Relaxed structures: F-43m AlAs(100) on Pm-3m BaSnO3(100)

2 cells of AlAs(100) on 2 of BaSnO3(100), with [001] along [011]; the film is strained by +2.9% and +2.9% in the plane and −2.9% along its normal. The learned potential PET-MAD placed the film on the substrate, for up to three pairs of terminations. DFT then relaxed up to 6 Å on each side of the interface, with the rest of the substrate held and the rest of the film rigid, and the same atoms of each slab alone.

The interface (14 Al, 14 As, 10 Ba, 30 O and 10 Sn atoms), relaxed in r2SCAN+rVV10:
78
Lattice="4.1233 4.1233 0 -4.1233 4.1233 0 0 0 51.2" pbc="T T F"
O 2.059 2.06 6.749
O 2.059 6.183 6.749
Ba -4.122 4.122 6.873
Ba 0.001 4.122 6.873
O 0 2.06 8.809
O -2.061 4.122 8.809
O 2.062 4.122 8.809
Sn -2.063 6.183 8.788
O 0 6.183 8.809
Sn 2.061 6.183 8.788
O -2.063 2.062 10.858
O 2.061 2.062 10.858
Ba -0.003 4.12 10.887
Ba 4.121 4.12 10.887
Sn -2.062 2.062 12.922
O 0 2.062 12.922
Sn 2.062 2.062 12.922
O -2.062 4.123 12.922
O 2.062 4.123 12.922
O 0 6.185 12.922
Ba 0 0 14.983
O -2.062 2.062 14.983
O 2.062 2.062 14.983
Ba 0 4.123 14.983
Sn -2.062 2.062 17.045
O 0 2.062 17.045
Sn 2.062 2.062 17.045
O -2.062 4.123 17.045
O 2.062 4.123 17.045
O 0 6.185 17.045
Ba 0 0 19.107
O -2.062 2.062 19.107
O 2.062 2.062 19.107
Ba 0 4.123 19.107
O -2.009 4.124 21.125
O 0.001 2.022 21.176
Sn 2.064 2.066 21.175
O 2.035 4.124 21.181
O 0.001 6.226 21.176
Sn 2.064 6.181 21.175
Ba -0.021 4.124 23.121
Ba -4.031 4.124 23.163
O -2.101 2.13 23.273
O -2.1 6.119 23.273
O 2.465 4.125 24.955
O -2.274 4.125 25.334
Sn 1.989 2.235 25.366
O -0.032 2.718 25.436
O -0.031 5.531 25.437
Sn 1.989 6.014 25.366
Al -0.812 4.125 26.417
As -1.656 2.194 27.922
As -1.656 6.057 27.922
Al 0.407 1.97 29.228
Al 0.407 6.288 29.227
As 0.364 4.129 30.547
As -3.768 4.129 30.697
Al -1.665 4.129 31.992
Al 2.385 4.129 31.997
As -1.7 2.067 33.37
As -1.7 6.191 33.37
Al 0.361 2.067 34.745
Al 0.361 6.191 34.745
As -3.762 4.129 36.121
As 0.361 4.129 36.121
Al -1.7 4.129 37.496
Al 2.423 4.129 37.496
As -1.7 2.067 38.872
As -1.7 6.191 38.872
Al 0.361 2.067 40.248
Al 0.361 6.191 40.248
As -3.762 4.114 41.624
As 0.36 4.145 41.618
Al -1.697 4.137 43.03
Al 2.419 4.139 43.029
Al 0.357 6.208 44.195
As -1.933 6.2 44.45
As -1.473 2.076 44.456

The strained slab of F-43m AlAs(100) alone (14 Al and 14 As atoms), relaxed in r2SCAN+rVV10:
28
Lattice="4.1233 4.1233 0 -4.1233 4.1233 0 0 0 30.24" pbc="T T F"
As -1.701 1.84 6.767
As -1.702 6.424 6.768
Al -1.7 4.132 6.955
Al 0.36 2.072 8.213
Al 0.36 6.195 8.213
As -3.753 4.134 9.623
As 0.348 4.134 9.622
Al -1.703 4.133 11.005
Al 2.42 4.133 10.989
As -1.705 2.071 12.369
As -1.705 6.194 12.369
Al 0.357 2.071 13.745
Al 0.357 6.194 13.745
As -3.766 4.133 15.12
As 0.357 4.133 15.12
Al -1.705 4.133 16.496
Al 2.419 4.133 16.496
As -1.705 2.071 17.872
As -1.705 6.194 17.872
Al 0.357 2.071 19.247
Al 0.357 6.194 19.247
As -3.766 4.117 20.623
As 0.356 4.149 20.617
Al -1.701 4.141 22.029
Al 2.415 4.142 22.029
Al 0.353 6.212 23.194
As -1.937 6.204 23.449
As -1.477 2.079 23.455

The interface (14 Al, 14 As, 10 Ba, 30 O and 10 Sn atoms), relaxed in r2SCAN+rVV10:
78
Lattice="4.1233 4.1233 0 -4.1233 4.1233 0 0 0 53.76" pbc="T T F"
O 2.059 2.06 7.314
O 2.059 6.183 7.314
Ba -4.122 4.122 7.438
Ba 0.001 4.122 7.438
O 0 2.06 9.374
O -2.061 4.122 9.375
O 2.062 4.122 9.375
Sn -2.063 6.183 9.353
O 0 6.183 9.374
Sn 2.061 6.183 9.353
O -2.063 2.062 11.424
O 2.061 2.062 11.424
Ba -0.003 4.12 11.453
Ba 4.121 4.12 11.453
Sn -2.062 2.062 13.487
O 0 2.062 13.487
Sn 2.062 2.062 13.487
O -2.062 4.123 13.487
O 2.062 4.123 13.487
O 0 6.185 13.487
Ba 0 0 15.549
O -2.062 2.062 15.549
O 2.062 2.062 15.549
Ba 0 4.123 15.549
Sn -2.062 2.062 17.61
O 0 2.062 17.61
Sn 2.062 2.062 17.61
O -2.062 4.123 17.61
O 2.062 4.123 17.61
O 0 6.185 17.61
Ba 0 0 19.672
O -2.062 2.062 19.672
O 2.062 2.062 19.672
Ba 0 4.123 19.672
Sn -2.055 2.086 21.717
O 0.003 2.053 21.678
O -2.058 4.135 21.657
O 2.05 4.117 21.808
Sn -2.078 6.165 21.751
O -0.013 6.177 21.797
O -1.953 2.24 23.749
Ba 0.052 4.132 23.701
Ba 4.069 4.12 23.77
O 1.897 1.913 23.902
O 2.06 4.26 25.565
O -0.028 6.015 25.573
Sn -2.125 2.196 25.854
Sn -1.933 6.094 26.043
O 0.516 0.896 26.303
As 2.101 4.008 27.527
O -1.665 4.694 27.872
Al -3.479 4.599 28.08
Al -0.091 4.533 28.593
As 0.273 2.379 29.736
As 0.355 6.7 29.662
Al 2.384 2.522 31.043
Al -1.77 2.449 31.108
As -1.738 4.559 32.429
As 2.359 4.53 32.481
Al 0.309 0.421 33.824
Al 0.309 4.544 33.824
As 0.309 2.483 35.199
As 0.309 6.606 35.199
Al -1.753 2.483 36.575
Al 2.37 2.483 36.575
As -1.753 4.544 37.951
As 2.37 4.544 37.951
Al 0.309 0.421 39.326
Al 0.309 4.544 39.326
As 0.309 2.483 40.702
As 0.309 6.606 40.702
Al -1.779 2.49 42.071
Al 2.397 2.489 42.066
As 2.369 4.547 43.452
As -1.758 4.553 43.459
Al 0.304 0.992 44.714
Al 0.309 3.997 44.71
As 0.279 2.496 46.485

The strained slab of F-43m AlAs(100) alone (14 Al and 14 As atoms), relaxed in r2SCAN+rVV10:
28
Lattice="4.1233 4.1233 0 -4.1233 4.1233 0 0 0 33.6" pbc="T T F"
As 2.346 4.529 6.891
Al -0.287 0.436 8.645
Al 0.857 4.56 8.645
As 0.282 2.498 9.907
As 0.288 6.622 9.908
Al -1.776 2.524 11.305
Al 2.347 2.471 11.301
As -1.775 4.561 12.693
As 2.348 4.559 12.666
Al 0.286 0.439 14.051
Al 0.286 4.562 14.051
As 0.286 2.501 15.427
As 0.286 6.624 15.427
Al -1.775 2.501 16.802
Al 2.348 2.501 16.802
As -1.775 4.562 18.178
As 2.348 4.562 18.178
Al 0.286 0.439 19.553
Al 0.286 4.562 19.553
As 0.286 2.501 20.929
As 0.286 6.624 20.929
Al -1.802 2.508 22.299
Al 2.374 2.506 22.293
As -1.781 4.571 23.686
As 2.346 4.564 23.68
Al 0.281 1.009 24.942
Al 0.287 4.015 24.937
As 0.257 2.514 26.712

The interface (14 Al, 14 As, 10 Ba, 30 O and 10 Sn atoms), relaxed in r2SCAN+rVV10:
78
Lattice="4.1233 4.1233 0 -4.1233 4.1233 0 0 0 51.2" pbc="T T F"
O -0.001 2.059 6.608
Sn 2.06 2.06 6.627
O -2.059 4.122 6.608
O 2.064 4.122 6.608
O -0.001 6.182 6.608
Sn 2.06 6.184 6.627
Ba -0.002 4.12 8.6
Ba -0.002 8.243 8.6
O -2.062 6.184 8.653
O 2.062 6.184 8.653
O 0.001 2.061 10.709
O -2.059 4.122 10.71
O 2.064 4.122 10.71
Sn -2.061 6.183 10.715
O 0.001 6.184 10.709
Sn 2.062 6.183 10.715
Ba 0 0 12.77
O -2.062 2.062 12.77
O 2.062 2.062 12.77
Ba 0 4.123 12.77
Sn -2.062 2.062 14.831
O 0 2.062 14.831
Sn 2.062 2.062 14.831
O -2.062 4.123 14.831
O 2.062 4.123 14.831
O 0 6.185 14.831
Ba 0 0 16.893
O -2.062 2.062 16.893
O 2.062 2.062 16.893
Ba 0 4.123 16.893
Sn -2.062 2.062 18.954
O 0 2.062 18.954
Sn 2.062 2.062 18.954
O -2.062 4.123 18.954
O 2.062 4.123 18.954
O 0 6.185 18.954
Ba 0 0 20.999
O -2.061 2.062 20.995
O 2.062 2.063 21.042
Ba 0 4.124 20.999
Sn -2.061 2.063 23.05
O -0.036 2.068 23.108
Sn 2.062 2.063 23.096
O -2.065 4.09 23.075
O 2.067 4.159 23.078
O 0.038 6.182 23.108
Ba 0.001 0.001 25.086
Ba 0 4.127 25.086
O -2.06 6.184 25.054
O -2.061 2.064 25.321
Al -2.058 2.064 27.099
As 2.068 3.964 27.945
As -2.056 4.288 27.946
Al -4.117 4.127 29.371
Al 0.006 4.126 29.371
As 0.015 2.065 30.75
As -0.001 6.188 30.75
Al -2.055 2.065 32.116
Al -2.055 6.188 32.125
As -2.055 4.127 33.497
As 2.069 4.127 33.497
Al -4.116 4.127 34.873
Al 0.007 4.127 34.873
As 0.007 2.065 36.248
As 0.007 6.188 36.248
Al -2.055 2.065 37.624
Al -2.055 6.188 37.624
As -2.055 4.127 39
As 2.069 4.127 39
Al -4.116 4.127 40.376
Al 0.007 4.127 40.376
As 0.006 2.081 41.746
As 0.007 6.173 41.752
Al -2.051 2.073 43.157
Al 2.065 2.075 43.157
Al 0.003 4.144 44.322
As -2.287 4.136 44.578
As 2.296 4.135 44.583
